Relaxed structures from a DFT study of these cases:
- Al on Ga's site with added F near the interface of amorphous SiO2 on amorphous InGaZnO4 (model 2)
- Al on Ga's site near the interface of amorphous SiO2 on amorphous InGaZnO4 (model 2)

They can include metastable forms and reference structures, such as a clean host or a free molecule. Learned potentials proposed many of the starting structures, and made any amorphous part.

A periodic cell (AlFGa19In20O150Si35Zn20, charge +2, net moment 1 μB), relaxed in HSE06:
246
Lattice="11 0 0 0 11 0 0 0 26.7144" pbc="T T T"
O 3.481 9.134 0.008
In 10.991 9.056 0.018
In 8.348 5.776 0.064
Zn 8.992 1.182 0.195
O 6.947 1.468 0.177
Zn 10.696 3.54 0.613
O 7.203 3.972 0.575
O 6.662 6.925 0.705
Zn 5.837 0.138 0.883
O 6.777 9.479 0.898
O 9.726 10.567 0.948
Ga 2.534 10.544 1.055
Zn 2.696 7.625 1.173
O 9.773 7.853 1.283
Zn 2.338 2.614 1.699
O 3.963 6.324 1.72
O 4.207 0.043 1.785
O 9.507 2.419 1.784
O 1.489 9.188 1.804
O 0.976 4.106 2.025
O 1.603 0.888 2.102
O 9.051 5.378 2.074
In 8.514 9.247 2.197
Zn 10.74 6.563 2.29
Zn 10.554 0.763 2.385
In 7.907 3.496 2.586
In 5.737 6.709 2.584
O 3.496 3.371 2.979
O 1.486 6.852 2.977
In 2.863 5.302 3.19
O 6.618 2.086 3.396
O 7.464 7.71 3.434
Ga 4.551 10.332 3.477
O 8.989 10.819 3.511
Ga 1.661 8.612 3.63
O 6.773 5.137 3.664
O 3.553 8.816 3.745
In 0.087 3.637 3.821
Ga 8.493 6.053 3.803
O 6.347 10.276 3.799
Zn 4.809 2.454 4.024
Zn 1.908 0.773 4.105
Ga 7.459 0.701 4.274
O 0.223 1.679 4.284
O 9.169 4.086 4.402
O 4.45 6.314 4.437
O 10.058 6.771 4.411
O 3.811 0.685 4.511
O 0.917 10.033 4.613
O 1.554 4.66 5.098
Zn 6.866 8.745 5.096
Zn 10.128 0.19 5.159
Ga 5.751 5.203 5.334
Ga 3.73 7.758 5.483
O 8.569 1.351 5.632
O 4.584 3.72 5.581
O 1.812 7.845 5.553
In 0.268 6.398 6.034
O 5.025 9.068 6.003
Ga 2.811 3.714 6.161
O 6.671 6.763 6.153
O 8.251 9.605 6.151
O 6.064 1.048 6.449
In 8.987 3.26 6.389
In 4.244 0.125 6.537
O 7.033 4.261 6.459
Ga 1.099 9.53 6.467
O 2.535 1.893 6.596
O 0.047 0.054 6.939
O 9.53 5.339 7.136
O 3.982 6.745 7.092
Zn 7.775 0.37 7.242
Zn 6.143 2.771 7.346
O 2.684 9.926 7.328
O 10.841 3.042 7.389
Ga 7.732 5.822 7.359
O 10.833 8.392 7.422
Ga 0.902 1.561 7.485
Zn 5.587 7.802 7.488
Ga 9.02 8.842 7.585
O 2.907 4.205 7.919
O 1.054 6.188 8.011
O 8.034 2.275 8.181
Ga 2.958 6.014 8.415
O 8.181 7.422 8.429
Zn 10.946 4.616 8.507
O 4.375 0.594 8.723
Zn 3.386 2.429 8.656
O 8.359 10.125 8.817
O 7.21 5.226 9.119
O 5.443 8.684 9.129
O 1.626 1.689 9.212
O 5.35 3.064 9.163
Ga 0.63 7.779 9.165
In 3.565 9.619 9.195
O 2.562 7.678 9.566
Ga 8.679 2.666 9.827
Ga 8.721 6.149 9.87
Ga 5.688 4.689 10.014
O 4.122 5.687 9.978
O 0.532 9.517 10.001
Zn 9.857 10.484 10.024
In 5.626 1.228 10.236
O 9.546 4.335 10.234
F 1.533 4.993 10.16
O 10.308 7.068 10.237
O 9.954 1.417 10.256
In 7.131 8.905 10.255
Ga 0.667 1.754 10.718
O 3.419 2.905 10.936
O 7.434 2.096 11.14
O 3.452 10.328 11.126
Ga 3.672 7.013 11.222
O 7.859 7.079 11.247
O 6.183 10.55 11.321
Al 2.283 4.231 11.458
O 8.789 9.663 11.557
O 4.229 2.301 11.756
O 5.986 4.712 11.831
In 1.567 9.76 11.775
O 0.909 3.255 11.884
O 5.218 7.768 12.024
Zn 10.312 4.529 12.123
O 0.88 0.686 12.177
In 9.636 7.876 12.299
O 2.564 7.958 12.343
In 7.714 0.307 12.494
O 2.97 5.362 12.529
Zn 6.947 3.326 12.733
In 4.456 9.6 12.8
O 10.697 6.207 12.886
In 6.694 6.402 12.878
Zn 1.318 6.955 13.44
O 0.345 8.933 13.485
O 6.404 1.735 13.627
O 8.085 4.702 13.64
O 9.175 0.618 13.826
In 0.721 1.973 13.751
O 10.216 3.343 13.883
O 8.183 7.594 13.922
O 2.596 10.265 13.855
O 5.747 10.374 14.189
In 3.514 5.091 14.444
O 5.323 6.214 14.537
O 2.417 3.034 14.554
Si 1.26 9.777 14.572
Si 5.798 0.845 14.846
Si 9.07 4.062 14.785
O 0.331 0.079 15.033
O 2.178 6.465 15.233
Si 9.653 10.952 15.186
O 4.348 1.394 15.35
Si 8.215 8.112 15.459
O 9.067 9.486 15.457
O 8.124 3.05 15.614
Si 3.303 2.491 15.814
O 4.069 8.161 15.803
O 9.828 4.968 15.902
Si 5.379 7.217 15.851
O 6.648 8.175 15.896
O 1.503 8.903 15.902
O 6.746 0.923 16.165
O 4.124 3.934 16.166
Si 2.555 7.728 16.219
O 9.352 0.872 16.461
Si 8.039 1.788 16.616
O 8.862 7.195 16.599
O 2.369 2.066 17.016
O 5.269 6.16 17.075
Si 9.407 5.82 17.223
Si 4.813 4.684 17.514
O 2.546 7.418 17.774
O 6.018 3.776 17.981
O 8.062 2.314 18.134
O 8.299 5.001 18.063
O 10.593 6.186 18.247
O 0.495 0.756 18.284
Si 1.77 1.75 18.488
O 3.679 4.74 18.624
Si 7.499 3.733 18.655
O 1.307 3.123 19.19
O 2.919 0.994 19.346
Si 2.603 7.841 19.34
O 9.872 9.702 19.293
O 3.074 9.361 19.549
Si 10.792 0.027 19.556
Si 10.882 6.518 19.819
O 1.151 7.505 19.926
O 3.658 6.909 20.101
Si 3.816 5.316 20.154
O 7.46 3.758 20.253
Si 2.634 10.716 20.321
O 9.875 1.101 20.352
O 0.152 5.087 20.543
O 9.704 7.382 20.524
O 1.042 10.634 20.52
Si 1.243 3.886 20.625
O 5.287 5.077 20.676
Si 9.302 8.946 20.655
O 2.673 4.56 20.982
O 7.711 9.017 20.983
Si 6.508 4.36 21.423
O 0.974 2.756 21.739
O 3.329 10.939 21.74
Si 9.374 0.566 21.803
O 9.86 9.97 21.839
O 7.758 0.51 21.879
O 5.62 9.887 22.23
Si 7.212 9.997 22.203
O 5.872 3.163 22.288
O 7.277 5.454 22.285
O 10.006 1.503 22.945
Si 4.393 10.669 22.916
Si 0.433 2.243 23.164
O 9.574 5.002 23.405
O 8.762 7.406 23.361
Si 8.214 5.885 23.525
O 4.96 1.039 23.555
Si 5.325 2.598 23.675
O 7.803 9.73 23.695
O 1.353 1.221 24.033
O 3.743 9.804 24.108
O 3.949 3.329 24.19
O 0.441 3.492 24.169
O 0.912 6.005 24.285
Si 8.832 8.668 24.37
Si 10.744 4.897 24.484
O 6.467 2.874 24.798
O 3.224 7.308 24.784
O 10.271 9.164 24.82
O 7.507 5.653 24.926
Si 3.957 8.683 25.248
Si 2.044 6.369 25.378
O 5.554 8.43 25.405
Si 1.168 1.296 25.65
Si 3.446 3.522 25.708
O 8.127 8.196 25.782
O 2.738 4.955 25.905
O 10.193 4.914 26.033
O 10.758 1.874 26.185
O 2.355 2.373 26.251
O 1.472 10.834 26.259
Si 6.339 2.93 26.41
Si 6.695 8.271 26.511
O 1.313 7.165 26.582
O 4.729 3.185 26.685

A periodic cell (AlFGa19In20O150Si35Zn20, net moment 1 μB), relaxed in HSE06:
246
Lattice="11 0 0 0 11 0 0 0 26.7144" pbc="T T T"
In 8.33 5.663 0.036
O 6.938 1.383 0.134
In 10.991 9.037 0.079
O 3.529 9.064 0.124
Zn 8.999 1.136 0.204
O 7.216 3.875 0.525
Zn 10.696 3.498 0.619
O 6.719 6.852 0.726
Zn 5.866 0.074 0.94
O 6.817 9.421 0.909
O 9.739 10.549 0.987
Ga 2.54 10.531 1.106
Zn 2.679 7.577 1.226
O 9.784 7.862 1.359
O 9.486 2.384 1.747
Zn 2.324 2.582 1.723
O 3.979 6.269 1.708
O 4.222 0.023 1.807
O 1.46 9.179 1.809
O 0.967 4.078 2.027
O 9.047 5.322 2.045
O 1.623 0.865 2.15
Zn 10.729 6.522 2.313
In 8.511 9.236 2.273
Zn 10.546 0.753 2.433
In 7.896 3.423 2.594
In 5.745 6.661 2.586
O 1.504 6.836 2.939
O 3.5 3.354 2.97
In 2.867 5.279 3.203
O 6.598 2.031 3.406
O 7.47 7.646 3.449
Ga 4.55 10.278 3.493
O 8.924 10.824 3.543
O 6.762 5.079 3.639
Ga 1.619 8.595 3.633
O 3.516 8.776 3.726
In 0.091 3.635 3.843
Ga 8.499 5.987 3.788
O 6.349 10.202 3.762
Zn 4.793 2.416 4.015
Zn 1.903 0.821 4.242
O 0.159 1.657 4.236
Ga 7.351 0.668 4.428
O 9.152 4.051 4.373
O 4.452 6.284 4.412
O 10.081 6.693 4.392
O 3.842 0.642 4.512
O 0.905 10.018 4.613
O 1.553 4.662 5.088
Zn 6.874 8.695 5.113
Zn 10.082 0.123 5.151
Ga 5.741 5.165 5.322
Ga 3.709 7.744 5.443
O 1.773 7.799 5.54
O 4.566 3.682 5.586
O 8.605 1.342 5.659
O 5.015 9.039 5.962
In 0.244 6.366 6.099
O 6.633 6.739 6.144
O 8.298 9.56 6.109
Ga 2.779 3.651 6.152
O 6.153 0.949 6.253
O 2.377 1.84 6.318
In 9.014 3.246 6.389
O 7.048 4.238 6.398
In 4.273 0.103 6.543
Ga 1.084 9.505 6.464
O 0.004 0.007 6.921
O 3.94 6.713 7.013
O 9.553 5.319 7.068
Zn 6.158 2.678 7.222
Zn 7.845 0.389 7.303
Ga 7.754 5.811 7.305
O 2.682 9.897 7.276
Ga 0.893 1.519 7.421
O 10.863 3.032 7.378
O 10.856 8.357 7.446
Zn 5.534 7.773 7.483
Ga 9.029 8.84 7.591
O 2.798 4.174 7.901
O 8.04 2.294 8.137
O 1.021 6.126 8.161
Ga 2.921 6.018 8.344
O 8.216 7.384 8.365
O 4.373 0.621 8.629
Zn 10.922 4.544 8.593
O 8.361 10.124 8.788
Zn 3.284 2.575 8.924
O 5.344 3.039 8.927
O 7.2 5.233 9.04
O 1.622 1.515 9.118
O 5.412 8.758 9.055
Ga 0.631 7.849 9.228
In 3.531 9.715 9.187
O 2.543 7.752 9.528
Ga 5.583 4.657 9.692
O 4.194 5.827 9.734
Ga 8.562 2.729 9.826
Ga 8.7 6.195 9.845
O 0.504 9.604 10.044
Zn 9.82 10.574 10.012
O 9.496 4.408 10.13
O 9.904 1.521 10.235
O 10.301 7.115 10.249
In 6.984 8.946 10.344
In 5.194 1.352 10.468
Ga 0.64 2.008 10.568
O 3.751 2.83 10.907
O 1.075 3.791 10.917
O 7.302 2.219 11.116
Ga 3.692 7.068 11.12
O 3.479 10.601 11.074
O 7.863 7.103 11.235
O 6.097 10.656 11.308
O 6.197 4.865 11.495
O 8.707 9.716 11.505
Al 2.673 3.907 11.74
O 5.306 7.873 11.836
In 1.555 10.121 11.761
Zn 10.606 4.68 11.932
O 0.904 1.099 12.129
O 3.033 5.626 12.158
O 2.7 8.248 12.244
In 9.657 7.958 12.276
In 7.698 0.434 12.365
Zn 6.886 3.342 12.823
O 10.784 6.319 12.846
In 4.374 9.626 12.756
In 6.693 6.513 12.9
Zn 1.49 7.027 13.184
O 0.295 9.064 13.301
O 2.37 3.529 13.411
F 5.133 4.068 13.431
O 6.28 1.64 13.487
O 10.24 3.467 13.611
O 8.011 4.795 13.57
O 9.036 0.653 13.819
O 2.446 10.431 13.796
In 0.881 2.144 13.91
O 8.17 7.674 13.902
In 3.527 5.065 14.245
O 5.486 10.369 14.275
O 5.238 6.498 14.408
Si 1.135 9.836 14.494
Si 9.104 4.117 14.593
Si 5.619 0.892 14.773
O 0.195 0.063 15.015
O 2.264 6.543 15.042
O 4.206 1.572 15.212
Si 9.557 10.996 15.158
O 8.191 3.039 15.401
Si 8.178 8.158 15.449
O 8.999 9.528 15.464
O 1.658 2.404 15.731
O 9.81 4.985 15.781
Si 5.294 7.352 15.791
O 4.016 8.34 15.822
O 1.404 8.886 15.762
O 6.631 8.21 15.944
O 6.618 1.055 16.059
Si 3.182 2.401 16.127
Si 2.516 7.771 16.088
O 3.834 3.995 16.167
O 9.237 0.88 16.46
Si 7.959 1.855 16.477
O 8.89 7.227 16.537
O 5.091 6.219 16.939
Si 9.384 5.818 17.11
Si 4.635 4.75 17.413
O 3.195 1.924 17.661
O 2.444 7.435 17.652
O 5.902 3.886 17.825
O 8.214 5.067 17.93
O 7.948 2.421 17.986
O 10.55 6.124 18.184
O 0.772 0.757 18.411
Si 7.368 3.823 18.505
O 3.65 4.829 18.662
Si 2.049 1.74 18.776
Si 2.539 7.878 19.203
O 1.43 3.151 19.263
O 9.896 9.748 19.256
O 2.953 9.419 19.424
Si 10.874 0.032 19.563
Si 10.845 6.505 19.738
O 1.115 7.487 19.832
O 2.924 1.039 19.949
O 3.639 7.034 20.011
O 7.32 3.838 20.111
Si 3.795 5.446 20.156
O 9.93 1.11 20.338
O 9.678 7.399 20.439
O 0.118 5.098 20.512
Si 2.569 10.57 20.506
Si 9.305 8.969 20.595
O 0.973 10.507 20.642
Si 1.27 3.96 20.655
O 5.245 5.246 20.759
O 2.65 4.729 21.029
O 7.715 9.04 20.952
Si 6.482 4.433 21.362
Si 9.409 0.57 21.783
O 1.009 2.838 21.786
O 9.833 9.959 21.826
O 7.792 0.52 21.898
O 3.223 10.42 21.945
O 7.369 5.45 22.212
Si 7.27 9.993 22.218
O 5.868 3.239 22.253
O 5.682 9.86 22.311
O 10.052 1.5 22.928
Si 4.418 10.581 22.992
Si 0.469 2.249 23.177
O 4.855 1.089 23.344
O 9.623 4.97 23.397
O 8.819 7.376 23.364
Si 8.261 5.854 23.491
Si 5.293 2.608 23.6
O 7.866 9.703 23.707
O 1.383 1.207 24.033
O 3.943 3.343 24.173
O 0.471 3.469 24.219
O 0.936 5.993 24.294
Si 8.882 8.63 24.385
O 3.92 9.892 24.352
Si 10.774 4.88 24.496
O 6.437 2.771 24.746
O 3.215 7.345 24.799
O 7.522 5.593 24.872
O 10.312 9.133 24.857
Si 2.059 6.371 25.393
Si 4.01 8.648 25.363
O 5.587 8.295 25.466
Si 1.197 1.271 25.655
Si 3.455 3.515 25.7
O 8.17 8.13 25.784
O 2.772 4.96 25.902
O 10.207 4.89 26.036
O 10.777 1.828 26.184
O 2.36 2.377 26.247
O 1.534 10.82 26.269
Si 6.336 2.842 26.364
Si 6.755 8.201 26.544
O 1.315 7.14 26.6
O 4.741 3.147 26.656

A periodic cell (AlFGa19In20O150Si35Zn20, charge +3), relaxed in HSE06:
246
Lattice="11 0 0 0 11 0 0 0 26.7144" pbc="T T T"
In 8.307 5.737 0.04
In 0.072 9.018 0.049
O 3.465 9.161 0.015
Zn 8.972 1.241 0.238
O 6.947 1.459 0.203
Zn 10.656 3.561 0.615
O 7.182 3.95 0.594
O 6.654 6.917 0.723
Zn 5.84 0.124 0.891
O 6.785 9.467 0.924
Ga 2.547 10.572 1.092
O 9.738 10.626 1.085
Zn 2.715 7.642 1.18
O 9.803 7.883 1.291
Zn 2.273 2.646 1.664
O 3.946 6.31 1.713
O 4.228 0.037 1.818
O 9.502 2.416 1.816
O 1.497 9.215 1.821
O 0.923 4.136 2.018
O 9.029 5.387 2.062
O 1.631 0.911 2.177
In 8.463 9.14 2.231
Zn 10.725 6.544 2.3
Zn 10.631 0.76 2.464
In 7.882 3.465 2.609
In 5.716 6.666 2.588
O 3.405 3.397 2.961
O 1.477 6.888 2.961
In 2.824 5.333 3.199
O 9.268 10.669 3.403
O 6.533 2.143 3.474
O 7.437 7.688 3.455
Ga 4.596 10.312 3.496
Ga 1.677 8.632 3.646
O 6.761 5.118 3.664
O 3.582 8.808 3.748
In 0.069 3.63 3.817
Ga 8.483 6.017 3.812
O 6.422 10.323 3.848
Zn 4.701 2.503 3.978
O 0.128 1.628 4.201
Zn 1.925 0.859 4.341
O 9.146 4.07 4.389
O 4.443 6.298 4.427
O 10.051 6.748 4.396
O 3.893 0.666 4.548
O 0.947 10.053 4.65
Ga 7.05 0.872 4.681
O 1.52 4.669 5.07
Zn 6.907 8.723 5.131
Zn 10.014 10.974 5.194
Ga 5.726 5.178 5.34
Ga 3.746 7.742 5.488
O 1.829 7.837 5.539
O 8.599 1.31 5.593
O 4.544 3.705 5.573
In 0.266 6.389 6.034
O 5.063 9.057 6.006
O 8.434 9.592 6.035
Ga 2.761 3.687 6.138
O 6.668 6.748 6.134
O 2.322 1.864 6.288
O 6.151 1.02 6.389
In 8.997 3.274 6.375
O 7.02 4.234 6.44
Ga 1.116 9.51 6.483
In 4.287 0.075 6.568
O 10.997 0.038 6.91
O 9.523 5.34 7.096
O 3.991 6.704 7.072
Ga 7.734 5.816 7.346
O 2.692 9.929 7.322
Zn 7.94 0.435 7.366
Ga 0.861 1.564 7.439
Zn 6.165 2.78 7.409
O 10.831 3.062 7.356
O 10.869 8.368 7.409
Zn 5.586 7.747 7.515
Ga 9.063 8.82 7.568
O 2.906 4.143 7.891
O 1.06 6.143 7.99
O 8.063 2.292 8.158
Ga 2.959 5.976 8.413
O 8.173 7.429 8.381
Zn 10.92 4.616 8.534
O 4.399 0.625 8.663
Zn 3.396 2.484 8.816
O 8.408 10.118 8.765
O 1.63 1.641 9.121
O 7.219 5.228 9.093
O 5.475 8.746 9.078
O 5.385 3.058 9.165
Ga 0.661 7.761 9.171
In 3.566 9.605 9.197
O 2.566 7.666 9.514
Ga 8.684 2.661 9.846
O 4.18 5.731 9.919
Ga 8.716 6.154 9.861
Ga 5.701 4.681 10.019
O 0.558 9.51 9.983
Zn 9.89 10.488 10.035
F 1.604 4.975 10.14
O 10.002 1.427 10.162
O 9.554 4.339 10.199
O 10.305 7.067 10.194
In 7.118 8.911 10.277
In 5.504 1.237 10.369
Ga 0.716 1.767 10.672
O 3.345 2.855 10.882
O 7.449 2.085 11.134
O 3.481 10.345 11.099
O 7.867 7.096 11.229
Ga 3.696 6.951 11.258
O 6.19 10.534 11.339
Al 2.323 4.17 11.45
O 8.797 9.677 11.521
O 4.29 2.295 11.755
O 6.024 4.751 11.813
In 1.591 9.774 11.765
O 0.88 3.268 11.854
O 5.237 7.769 12.01
O 0.874 0.691 12.131
Zn 10.318 4.534 12.129
In 9.646 7.896 12.29
O 2.57 7.955 12.303
In 7.722 0.321 12.498
O 3.013 5.353 12.484
Zn 6.893 3.324 12.729
In 4.47 9.6 12.796
O 10.707 6.226 12.85
In 6.723 6.41 12.891
Zn 1.322 6.971 13.428
O 0.351 8.94 13.461
O 6.419 1.721 13.629
O 8.079 4.706 13.629
In 0.714 1.977 13.716
O 9.211 0.618 13.799
O 2.597 10.259 13.82
O 10.211 3.351 13.873
O 8.201 7.616 13.908
O 5.742 10.37 14.199
In 3.52 5.081 14.421
O 2.407 3.039 14.539
O 5.325 6.213 14.523
Si 1.264 9.78 14.556
Si 9.061 4.064 14.777
Si 5.792 0.843 14.851
O 0.346 0.085 15.02
O 2.187 6.468 15.2
Si 9.665 10.965 15.176
O 4.342 1.399 15.344
O 9.068 9.504 15.447
Si 8.226 8.124 15.453
O 8.111 3.055 15.602
Si 3.29 2.493 15.803
Si 5.383 7.211 15.841
O 4.076 8.159 15.791
O 9.82 4.971 15.893
O 6.657 8.163 15.882
O 1.511 8.902 15.879
O 6.745 0.925 16.168
O 4.112 3.936 16.157
Si 2.561 7.724 16.2
O 9.358 0.892 16.442
Si 8.036 1.797 16.611
O 8.888 7.212 16.586
O 2.356 2.069 17.007
O 5.267 6.155 17.063
Si 9.401 5.826 17.214
Si 4.807 4.68 17.505
O 2.54 7.41 17.754
O 6.008 3.769 17.978
O 8.273 5.021 18.042
O 8.069 2.329 18.127
O 0.482 0.759 18.286
O 10.578 6.175 18.254
Si 1.762 1.752 18.481
Si 7.493 3.745 18.643
O 3.679 4.74 18.622
O 1.302 3.12 19.197
O 2.911 0.994 19.338
Si 2.594 7.84 19.318
O 9.862 9.703 19.311
O 3.063 9.362 19.526
Si 10.785 0.029 19.559
Si 10.879 6.516 19.819
O 1.142 7.511 19.908
Si 3.815 5.322 20.147
O 3.646 6.913 20.09
O 7.461 3.784 20.245
Si 2.626 10.712 20.305
O 9.868 1.099 20.366
O 9.708 7.378 20.544
O 1.035 10.634 20.522
Si 1.248 3.889 20.627
O 0.16 5.091 20.554
O 5.287 5.103 20.682
Si 9.305 8.942 20.671
O 2.682 4.557 20.983
O 7.715 9.002 21.011
Si 6.523 4.402 21.413
O 3.322 10.925 21.73
Si 9.371 0.562 21.813
O 0.98 2.767 21.757
O 7.755 0.502 21.905
O 9.856 9.966 21.865
O 5.615 9.877 22.244
Si 7.207 9.989 22.216
O 5.903 3.217 22.313
O 7.304 5.512 22.257
Si 4.388 10.678 22.903
O 10.001 1.505 22.956
Si 0.427 2.243 23.168
O 9.572 4.991 23.406
O 8.842 7.413 23.423
O 4.957 1.059 23.519
Si 8.231 5.902 23.515
Si 5.328 2.612 23.666
O 7.778 9.714 23.721
O 1.334 1.211 24.053
O 3.744 9.835 24.123
O 3.949 3.33 24.199
O 0.437 3.482 24.197
O 0.907 6.006 24.302
Si 8.822 8.689 24.41
Si 10.74 4.893 24.484
O 6.457 2.855 24.816
O 3.218 7.329 24.796
O 7.486 5.659 24.9
O 10.22 9.276 24.924
Si 3.947 8.708 25.252
Si 2.05 6.37 25.38
O 5.542 8.444 25.433
Si 1.141 1.299 25.661
Si 3.438 3.521 25.71
O 8.12 8.18 25.811
O 2.742 4.961 25.914
O 10.173 4.92 26.032
O 10.727 1.866 26.214
O 2.325 2.386 26.263
O 1.445 10.852 26.316
Si 6.317 2.912 26.42
Si 6.684 8.26 26.526
O 1.322 7.172 26.591
O 4.709 3.162 26.7
